Relaxed structures: I41/a BaWO4(001) on P-43m Cu3VSe4(100)

2 cells of BaWO4(001) on 2 of Cu3VSe4(100), with [1-10] along [011]; the film is strained by −1.1% and −1.1% in the plane and −0.1% along its normal. The learned potential PET-MAD placed the film on the substrate, for up to three pairs of terminations. DFT then relaxed up to 6 Å on each side of the interface, with the rest of the substrate held and the rest of the film rigid, and the same atoms of each slab alone.

The interface (12 Ba, 24 Cu, 48 O, 32 Se, 8 V and 12 W atoms), relaxed in r2SCAN+rVV10:
136
Lattice="5.5464 5.5464 0 -5.5464 5.5464 0 0 0 53.76" pbc="T T F"
Cu 2.764 2.769 6.63
Se -1.466 4.08 7.723
Se 1.457 7.002 7.72
Se 1.376 1.379 7.777
Se -1.387 9.703 7.777
Cu -0.022 2.81 9.114
Cu -2.738 5.523 9.111
Cu 2.727 5.563 9.112
Cu 0.015 8.27 9.111
V 2.77 8.315 9.086
V 2.768 2.768 9.172
Se 1.412 4.126 10.489
Se -1.422 6.956 10.488
Se 4.125 6.958 10.467
Se 1.412 9.669 10.466
Cu -2.773 2.773 11.895
Cu 2.773 2.773 11.895
Se 1.415 1.415 13.31
Se -1.415 4.131 13.31
Se 4.131 4.131 13.31
Se 1.415 6.962 13.31
V -2.773 2.773 14.668
Cu 0 2.773 14.668
V 2.773 2.773 14.668
Cu -2.773 5.546 14.668
Cu 2.773 5.546 14.668
Cu 0 8.32 14.668
Se -1.415 1.415 16.026
Se -4.131 4.131 16.026
Se 1.415 4.131 16.026
Se -1.415 6.962 16.026
Cu -2.773 2.773 17.441
Cu 2.773 2.773 17.441
Se 1.415 1.415 18.856
Se -1.415 4.131 18.856
Se 4.131 4.131 18.856
Se 1.415 6.962 18.856
V -2.773 2.773 20.214
Cu 0 2.773 20.214
V 2.773 2.773 20.214
Cu -2.773 5.546 20.214
Cu 2.773 5.546 20.214
Cu 0 8.32 20.214
Se -1.415 1.415 21.572
Se -4.131 4.131 21.572
Se 1.415 4.131 21.572
Se -1.415 6.962 21.572
Cu -2.772 2.775 22.972
Cu 2.775 2.775 22.994
Se 4.115 4.14 24.412
Se -1.427 4.152 24.377
Se 1.428 6.947 24.378
Se -4.115 6.96 24.414
V -2.773 2.777 25.715
Cu 0.023 2.83 25.724
Cu -0.021 8.271 25.722
V 2.774 2.777 25.795
Cu 2.737 5.531 25.784
Cu -2.734 5.569 25.782
Se -1.372 1.424 27.059
Se 1.372 9.678 27.056
Se 1.432 4.089 27.154
Se -1.429 7.011 27.153
Cu -2.774 2.779 28.338
O -1.962 4.113 29.641
O 3.525 4.568 29.572
O -3.525 6.541 29.571
O 1.959 6.993 29.641
Ba 0.197 2.747 30.361
Ba -0.209 8.349 30.359
W -2.753 5.381 30.634
W 2.744 5.723 30.635
O 1.478 4.8 31.515
O -1.493 6.302 31.523
O -4.095 4.647 31.568
O 4.079 6.457 31.578
O 1.52 2.002 32.597
O -1.54 3.577 32.586
O 1.526 7.524 32.589
O -1.533 9.098 32.595
W 2.768 2.776 33.611
Ba -0.005 5.549 33.628
Ba 5.541 5.548 33.638
W 2.768 8.322 33.596
O -3.568 4.011 34.622
O 1.978 4.011 34.622
O -1.987 7.089 34.623
O 3.559 7.089 34.623
O 0.783 1.539 35.727
O -0.797 4.01 35.725
O 0.783 7.086 35.727
O -0.797 9.556 35.725
W -0.008 2.775 36.741
Ba -2.779 5.548 36.742
Ba 2.767 5.548 36.742
W -0.008 8.321 36.741
O -1.241 1.983 37.759
O 1.226 3.567 37.757
O -1.241 7.53 37.759
O 1.226 9.114 37.757
O -1.24 4.756 38.865
O 4.307 4.756 38.865
O -4.318 6.339 38.862
O 1.228 6.339 38.862
Ba 2.766 2.775 39.88
W -0.005 5.549 39.88
W 5.541 5.549 39.88
Ba 2.766 8.321 39.88
O -0.795 1.237 40.896
O 0.786 4.316 40.897
O -0.795 6.784 40.896
O 0.786 9.863 40.897
O -1.99 4.313 42
O 3.557 4.313 42
O -3.57 6.783 41.999
O 1.977 6.783 41.999
Ba -0.006 2.776 43.014
W -2.781 5.548 43.012
W 2.766 5.548 43.012
Ba -0.006 8.322 43.014
O -4.038 4.782 44.019
O 1.508 4.782 44.019
O -1.524 6.317 44.017
O 4.023 6.317 44.017
O 1.456 1.967 45.145
O -1.471 3.584 45.146
O 1.456 7.513 45.145
O -1.471 9.13 45.146
W 2.764 2.776 46.081
W 2.765 8.322 46.081
Ba -0.009 5.55 46.188
Ba 5.538 5.55 46.188
O -3.559 3.991 47.098
O 1.987 3.991 47.098
O -2.004 7.109 47.1
O 3.542 7.109 47.1

The strained slab of I41/a BaWO4(001) alone (12 Ba, 48 O and 12 W atoms), relaxed in r2SCAN+rVV10:
72
Lattice="5.5464 5.5464 0 -5.5464 5.5464 0 0 0 30.72" pbc="T T F"
O -2 4.346 6.589
O 3.547 4.346 6.589
O -3.555 6.757 6.589
O 1.991 6.757 6.589
Ba -0.006 2.776 7.492
Ba -0.006 8.322 7.492
W -2.779 5.551 7.616
W 2.768 5.551 7.616
O -4.084 4.732 8.552
O 1.462 4.732 8.552
O -1.476 6.368 8.556
O 4.071 6.368 8.556
O 1.514 2.001 9.647
O -1.525 3.551 9.645
O 1.514 7.548 9.647
O -1.525 9.098 9.645
W 2.768 2.776 10.655
Ba -0.005 5.549 10.668
Ba 5.541 5.549 10.668
W 2.768 8.323 10.655
O -3.568 4.011 11.671
O 1.979 4.011 11.671
O -1.987 7.09 11.672
O 3.56 7.09 11.672
O 0.784 1.54 12.775
O -0.796 4.011 12.774
O 0.784 7.086 12.775
O -0.796 9.557 12.774
W -0.007 2.775 13.79
Ba -2.779 5.548 13.791
Ba 2.768 5.548 13.791
W -0.007 8.322 13.79
O -1.241 1.984 14.808
O 1.226 3.568 14.806
O -1.241 7.53 14.808
O 1.226 9.114 14.806
O -1.24 4.756 15.913
O 4.307 4.756 15.913
O -4.318 6.34 15.911
O 1.229 6.34 15.911
Ba 2.767 2.775 16.929
W -0.005 5.549 16.928
W 5.541 5.549 16.928
Ba 2.767 8.322 16.929
O -0.795 1.238 17.944
O 0.786 4.317 17.946
O -0.795 6.784 17.944
O 0.786 9.863 17.946
O -1.99 4.313 19.049
O 3.557 4.313 19.049
O -3.57 6.784 19.047
O 1.977 6.784 19.047
Ba -0.006 2.776 20.062
W -2.78 5.548 20.061
W 2.766 5.548 20.061
Ba -0.006 8.323 20.062
O -4.038 4.782 21.067
O 1.508 4.782 21.067
O -1.523 6.318 21.066
O 4.023 6.318 21.066
O 1.456 1.967 22.194
O -1.471 3.584 22.195
O 1.456 7.514 22.194
O -1.471 9.131 22.195
W 2.765 2.776 23.13
W 2.765 8.322 23.13
Ba -0.009 5.551 23.237
Ba 5.538 5.551 23.237
O -3.559 3.991 24.147
O 1.987 3.991 24.147
O -2.004 7.109 24.149
O 3.543 7.109 24.149
